Relaxed point defects in CaSrU2O8 (C2/m)

Each is one defect in a periodic cell, named by the atoms that it adds and removes. Nearby atoms may have rearranged, and its site needn't be the most stable one. Unless it was free, the lattice is the bulk crystal's, which may come from another functional.

Mn in place of one Ca atom (Ca5MnO48Sr6U12, charge +3, atomic moments summing to 1.9 μB), loosely relaxed in r2SCAN:
72
Lattice="4.9065 -5.8387 6.6459 4.9065 5.8387 6.6459 -7.3761 -5.8387 6.6358" pbc="T T T"
Sr -0.683 -1.93 3.279
O 1.828 -1.913 3.581
O 1.83 1.915 3.578
O 0.214 -3.868 4.65
O 0.213 0.001 4.659
U 2.121 -3.91 5.008
U 2.14 0.002 4.956
O -2.089 -1.907 5.411
O 2.37 -1.909 6.076
O 2.369 1.91 6.075
O -3.585 -3.956 6.259
Ca 4.828 -1.944 6.574
Ca 4.827 1.945 6.573
Ca -1.174 -3.867 6.665
Ca -1.226 0.001 6.663
Mn -6.598 -5.835 6.781
O -4.877 -5.837 7.098
O 1.223 -3.84 7.131
O 1.244 0 7.111
O 5.533 -4.354 7.626
O 5.53 4.365 7.627
O 5.753 0.001 7.827
O -0.421 -5.838 7.889
O -0.403 -1.898 7.933
U 1.471 -5.839 8.275
U -4.508 -3.836 8.342
U 1.524 -1.927 8.256
U 1.524 1.929 8.254
O 3.474 -1.974 8.524
O 3.474 1.975 8.524
O 3.314 -5.838 8.676
O -2.563 -3.836 8.673
O -4.214 -5.84 9.411
O 1.899 0.001 9.52
O 1.705 -7.904 9.565
O 1.706 -3.773 9.564
Sr 4.224 -3.907 9.925
Sr 4.345 0.001 9.906
Sr -1.787 -5.838 9.983
Sr -1.865 -1.887 10.025
O 6.809 0.001 10.357
O 0.685 -5.838 10.476
O 0.563 -1.754 10.547
O 0.563 1.755 10.548
O -0.994 -7.815 11.335
O -0.995 -3.86 11.335
O 5.121 -1.97 11.295
U 1.076 0.001 11.608
U 0.915 -7.803 11.665
U 0.913 -3.871 11.663
U 7.026 -1.929 11.654
O -1.358 0.001 11.753
O -3.388 -9.679 12.008
O -3.314 -5.838 12.001
O -3.389 -1.999 12.007
O 2.996 0.001 12.019
O 2.817 -3.927 12.056
O 7.178 0 12.799
O 1.075 -5.835 12.896
O 1.321 -1.88 12.903
Ca 3.733 -1.969 13.311
O -0.112 -7.954 13.797
O -0.116 -3.716 13.799
O 6.129 -1.998 13.777
O 4.504 -3.939 14.579
U 0.274 -5.837 14.936
U 0.398 -1.999 14.989
O 2.21 -5.838 15.25
O 2.345 -2.002 15.318
O 0.615 -7.819 16.109
O 0.616 -3.856 16.109
Sr 3.041 -3.949 16.671

Mn in place of one Ca atom (Ca5MnO48Sr6U12, charge +1, atomic moments summing to 3.9 μB), loosely relaxed in r2SCAN:
72
Lattice="4.9065 -5.8387 6.6459 4.9065 5.8387 6.6459 -7.3761 -5.8387 6.6358" pbc="T T T"
Sr -0.641 -1.927 3.275
O 1.861 -1.936 3.711
O 1.861 1.939 3.711
O 0.203 -3.872 4.658
O 0.208 0.002 4.655
U 2.13 -3.909 5.01
U 2.145 0.001 4.978
O -2.073 -1.941 5.394
O 2.414 -1.933 6.138
O 2.414 1.936 6.138
O -3.676 -3.939 6.224
Ca 4.867 -1.977 6.617
Ca 4.867 1.98 6.617
Ca -1.22 -3.88 6.65
Mn -6.742 -5.84 6.834
O -4.966 -5.838 7.121
O 1.199 -3.854 7.119
O 1.226 0.001 7.092
O 5.702 -4.073 7.774
O 5.704 4.073 7.776
O -0.425 -5.838 7.89
O -0.426 -1.915 7.911
O 5.729 0.001 7.853
U 1.503 -5.837 8.265
U -4.579 -3.834 8.328
U 1.507 -1.942 8.266
U 1.508 1.943 8.266
O 3.435 -5.838 8.52
O -2.64 -3.847 8.644
O 3.459 -1.955 8.568
O 3.46 1.958 8.569
O -4.291 -5.838 9.448
O 1.772 -7.816 9.515
O 1.772 -3.86 9.515
O 1.818 0.001 9.484
Sr 4.265 -3.908 9.919
Sr 4.302 0.001 9.935
Sr -1.827 -5.837 9.969
Sr -1.865 -1.901 10.017
O 0.655 -5.837 10.445
O 6.773 0.001 10.385
O 0.622 -1.888 10.467
O 0.622 1.89 10.467
O -1.019 -7.801 11.329
O -1.019 -3.875 11.33
O 5.11 -1.964 11.304
O -1.084 0.001 11.525
U 0.913 -7.794 11.645
U 0.913 -3.881 11.645
U 0.972 0.001 11.602
U 7.037 -1.927 11.655
O -3.305 -5.837 12.023
O 2.834 -3.896 12.04
O 2.887 0.001 12.008
O -3.351 -9.772 12.059
O -3.351 -1.902 12.06
O 1.161 -5.838 12.842
O 7.136 0.001 12.793
O 1.231 -1.898 12.87
Ca 3.67 -5.837 13.29
Ca 3.687 -1.956 13.295
O -0.034 -7.834 13.764
O -0.033 -3.841 13.765
O 6.106 -1.982 13.764
O 4.482 -3.92 14.556
U 0.27 -5.838 14.923
U 0.329 -2.003 14.975
O 2.213 -5.837 15.247
O 2.269 -1.99 15.29
O 0.575 -7.786 16.134
O 0.576 -3.889 16.135
Sr 3.043 -3.936 16.662

Mn in place of one Ca atom (Ca5MnO48Sr6U12, charge -1), loosely relaxed in r2SCAN:
72
Lattice="4.9065 -5.8387 6.6459 4.9065 5.8387 6.6459 -7.3761 -5.8387 6.6358" pbc="T T T"
Sr -0.608 -1.948 3.293
O 1.841 1.944 3.704
O 1.905 -1.919 3.818
O 0.218 -3.877 4.678
O 0.201 -0.001 4.659
U 2.175 -3.944 5.042
U 2.151 -0.016 4.983
O -2.041 -1.953 5.387
O 2.387 1.902 6.149
O -3.604 -3.942 6.23
O 2.496 -1.973 6.185
Ca -1.214 -3.891 6.643
Ca 4.887 -1.91 6.63
Ca -1.234 -0.016 6.63
Ca 4.894 1.973 6.639
O -5.084 -5.823 7.084
O 1.231 -3.868 7.131
O 1.226 -0.034 7.098
O 5.628 -3.852 7.767
O -0.425 -5.848 7.885
O -0.42 -1.936 7.903
O 5.744 0.013 7.863
O 5.782 3.752 7.957
U 1.492 -5.852 8.282
U -4.58 -3.869 8.293
U 1.516 -1.933 8.288
U 1.505 1.933 8.274
O 3.364 -5.845 8.65
O -2.613 -3.863 8.647
O 3.461 -1.922 8.619
O 3.456 1.948 8.573
O 1.77 -7.827 9.517
O -4.308 -5.809 9.453
O 1.765 -3.831 9.536
O 1.816 0.021 9.497
Sr 4.272 -3.903 9.909
Sr -1.836 -5.821 9.965
Sr -1.869 -1.901 10.01
Sr 4.31 0.022 9.962
O 0.647 -5.83 10.431
O 6.78 -0.013 10.402
O 0.589 -1.863 10.459
O 0.62 1.916 10.476
O -1.029 -7.767 11.319
O -1.016 -3.874 11.348
O 5.098 -1.961 11.304
O -1.168 0.093 11.373
U 0.922 -7.801 11.65
U 7.025 -1.958 11.64
U 0.948 0.011 11.642
U 0.929 -3.88 11.65
O -3.287 -5.824 12.021
O 2.861 -3.882 12.038
O -3.378 -2.02 12.01
O 2.914 -0.014 12.033
O -3.216 -9.891 12.145
O 1.228 -5.858 12.815
O 1.217 -1.89 12.826
O 7.168 -0.018 12.805
Mn -1.724 -10.886 12.995
Ca 3.676 -1.945 13.282
O 0.016 -7.813 13.735
O 0.082 -3.915 13.746
O 6.104 -2.004 13.768
O 4.477 -3.93 14.543
U 0.302 -5.838 14.921
U 0.295 -1.956 14.944
O 2.245 -5.833 15.242
O 2.248 -1.936 15.251
O 0.578 -7.784 16.114
O 0.584 -3.908 16.188
Sr 3.043 -3.864 16.603

Mn in place of one Ca atom (Ca5MnO48Sr6U12, charge +2, atomic moments summing to 2.9 μB), loosely relaxed in r2SCAN:
72
Lattice="4.9065 -5.8387 6.6459 4.9065 5.8387 6.6459 -7.3761 -5.8387 6.6358" pbc="T T T"
Sr -0.656 -1.925 3.271
O 1.839 1.921 3.613
O 1.858 -1.924 3.669
O 0.193 -3.867 4.653
O 0.214 0.004 4.657
U 2.105 -3.897 5.009
U 2.144 0.006 4.968
O -2.087 -1.933 5.403
O 2.382 -1.908 6.121
O 2.409 1.942 6.086
O -3.629 -3.973 6.252
Ca 4.851 -1.982 6.596
Ca 4.854 1.977 6.604
Ca -1.198 -3.871 6.664
Ca -1.233 0.005 6.652
Mn -6.628 -5.912 6.784
O -4.886 -5.891 7.112
O 1.198 -3.833 7.132
O 1.239 0.022 7.101
O 5.744 -0.008 7.836
O 5.637 4.173 7.753
O -0.432 -5.837 7.89
O -0.418 -1.892 7.926
U 1.472 -5.832 8.271
U -4.551 -3.858 8.328
U 1.512 -1.923 8.261
U 1.513 1.944 8.259
O 3.467 -1.965 8.547
O 3.461 1.966 8.546
O 3.353 -5.838 8.599
O -2.605 -3.835 8.666
O -4.246 -5.838 9.43
O 1.733 -7.853 9.537
O 1.73 -3.8 9.544
O 1.858 0.005 9.504
Sr 4.252 -3.916 9.899
Sr 4.326 -0.002 9.916
Sr -1.805 -5.835 9.981
Sr -1.869 -1.878 10.034
O 6.791 0.002 10.37
O 0.67 -5.831 10.462
O 0.578 -1.793 10.511
O 0.61 1.831 10.512
O -1.005 -7.805 11.333
O -1.008 -3.857 11.334
O 5.122 -1.973 11.292
U 1.019 0.002 11.607
U 0.909 -7.8 11.654
U 0.913 -3.874 11.655
U 7.035 -1.908 11.658
O -1.228 0.073 11.674
O -3.399 -9.702 12.015
O -3.309 -5.84 12.017
O 2.831 -3.925 12.036
O 2.944 -0.004 12.01
O -3.357 -1.883 12.068
O 7.135 0.015 12.798
O 1.119 -5.85 12.871
O 1.291 -1.91 12.871
Ca 3.711 -1.969 13.298
O -0.069 -7.913 13.788
O -0.061 -3.794 13.779
O 6.117 -1.988 13.767
O -1.749 -10.117 14.242
O 4.491 -3.924 14.572
U 0.271 -5.847 14.929
U 0.359 -2.015 14.986
O 2.208 -5.836 15.251
O 2.304 -2 15.305
O 0.595 -7.805 16.132
O 0.588 -3.872 16.118
Sr 3.046 -3.942 16.673

Mn in place of one Ca atom (Ca11MnO96Sr12U24, atomic moments summing to 4.8 μB), relaxed in r2SCAN:
144
Lattice="11.0478 0 6.6509 1.2348 11.6775 -6.6408 -1.2348 11.6775 6.6408" pbc="T T T"
O 4.278 11.677 -3.78
O 3.098 9.734 -2.873
O 3.098 13.622 -2.873
O 1.438 7.796 -1.972
O 1.436 11.678 -1.973
O 1.438 15.559 -1.972
U 3.376 7.785 -1.645
U 3.381 11.678 -1.648
U 3.377 15.57 -1.645
O 5.307 7.78 -1.243
O 5.312 11.677 -1.24
O 5.307 15.575 -1.243
O 3.658 5.832 -0.461
O 3.663 9.731 -0.47
O 9.59 11.677 -0.497
O 3.663 13.624 -0.47
O 3.658 17.523 -0.461
Ca 6.138 9.727 0.003
Ca 6.138 13.628 0.002
O 2.45 3.878 0.467
O 2.455 7.785 0.462
O 8.582 9.706 0.477
O 2.456 11.677 0.46
O 8.582 13.649 0.477
O 2.455 15.57 0.462
O 2.45 19.477 0.467
O 0.823 1.857 1.189
O 0.816 5.831 1.24
O 0.816 17.524 1.24
O 0.823 21.499 1.189
O 6.959 7.772 1.253
O 0.81 9.734 1.256
O 6.95 11.678 1.255
O 0.811 13.621 1.256
O 6.959 15.583 1.252
U 2.762 1.941 1.641
U 2.744 5.839 1.642
U 8.899 7.787 1.645
U 2.742 9.733 1.643
U 8.893 11.677 1.624
U 2.742 13.621 1.643
U 8.899 15.568 1.645
U 2.744 17.516 1.642
U 2.762 21.414 1.641
O 10.876 11.677 1.798
O 4.704 1.955 1.966
O 4.686 5.843 1.961
O 10.849 7.79 1.965
O 4.686 9.731 1.96
O 4.685 13.624 1.96
O 10.849 15.565 1.965
O 4.686 17.512 1.961
O 4.703 21.4 1.966
O 3.026 3.892 2.854
O 9.179 5.84 2.86
O 3.019 7.793 2.86
O 9.193 9.741 2.853
O 3.022 11.677 2.857
O 9.193 13.613 2.853
O 3.019 15.561 2.86
O 9.178 17.515 2.86
O 3.026 19.463 2.853
Sr 5.525 3.9 3.323
Sr 11.66 5.839 3.327
Sr 5.522 7.787 3.324
Sr 11.663 9.753 3.289
Sr 5.524 11.677 3.321
Sr 11.663 13.602 3.289
Sr 5.522 15.567 3.324
Sr 5.525 19.455 3.323
O 8.019 3.896 3.79
O 1.862 5.842 3.786
O 8.021 7.792 3.787
O 1.85 9.744 3.796
O 8.021 11.677 3.791
O 1.85 13.611 3.796
O 8.021 15.562 3.787
O 1.862 17.513 3.786
O 8.02 19.459 3.79
O 6.338 1.959 4.675
O 6.352 5.843 4.684
O 0.192 7.794 4.685
O 6.354 9.733 4.683
O 6.354 13.622 4.683
O 0.192 15.561 4.685
O 6.353 17.512 4.684
O 6.338 21.396 4.675
O 0.169 11.677 4.796
U 8.281 1.933 5.011
U 8.299 5.837 5.004
U 2.141 7.79 5.001
U 8.3 9.734 5
U 2.152 11.677 5.008
U 8.3 13.62 5
U 2.141 15.565 5.001
U 8.299 17.518 5.004
U 8.281 21.421 5.011
O 10.231 5.832 5.405
O 4.076 7.783 5.397
O 10.233 9.734 5.391
O 4.088 11.677 5.392
O 10.233 13.62 5.391
O 4.076 15.572 5.397
O 10.23 17.522 5.405
O 10.205 1.813 5.474
O 10.204 21.542 5.474
O 8.6 3.882 6.18
O 8.588 7.785 6.182
O 2.449 9.732 6.18
O 8.586 11.677 6.182
O 2.449 13.623 6.18
O 8.588 15.569 6.183
O 8.6 19.472 6.18
Ca 11.038 3.859 6.649
Ca 4.906 5.84 6.644
Ca 11.042 7.788 6.647
Ca 4.914 9.73 6.644
Ca 11.042 11.677 6.648
Ca 4.914 13.625 6.644
Ca 11.042 15.566 6.647
Ca 4.906 17.515 6.644
Ca 11.037 19.496 6.65
Mn -1.084 11.677 6.676
O 7.384 5.834 7.106
O 7.379 9.73 7.112
O 1.294 11.677 7.119
O 7.379 13.625 7.112
O 7.384 17.52 7.106
O 5.732 7.782 7.887
O 5.728 11.678 7.877
O 5.732 15.573 7.887
U 7.666 7.786 8.29
U 7.662 11.678 8.289
U 7.666 15.569 8.291
O 9.608 7.792 8.616
O 9.608 11.677 8.614
O 9.608 15.562 8.616
O 7.946 9.731 9.511
O 7.946 13.624 9.511
Sr 10.425 5.838 9.968
Sr 10.409 9.751 10.004
Sr 4.291 11.678 9.964
Sr 10.409 13.604 10.005
O 6.767 11.677 10.399
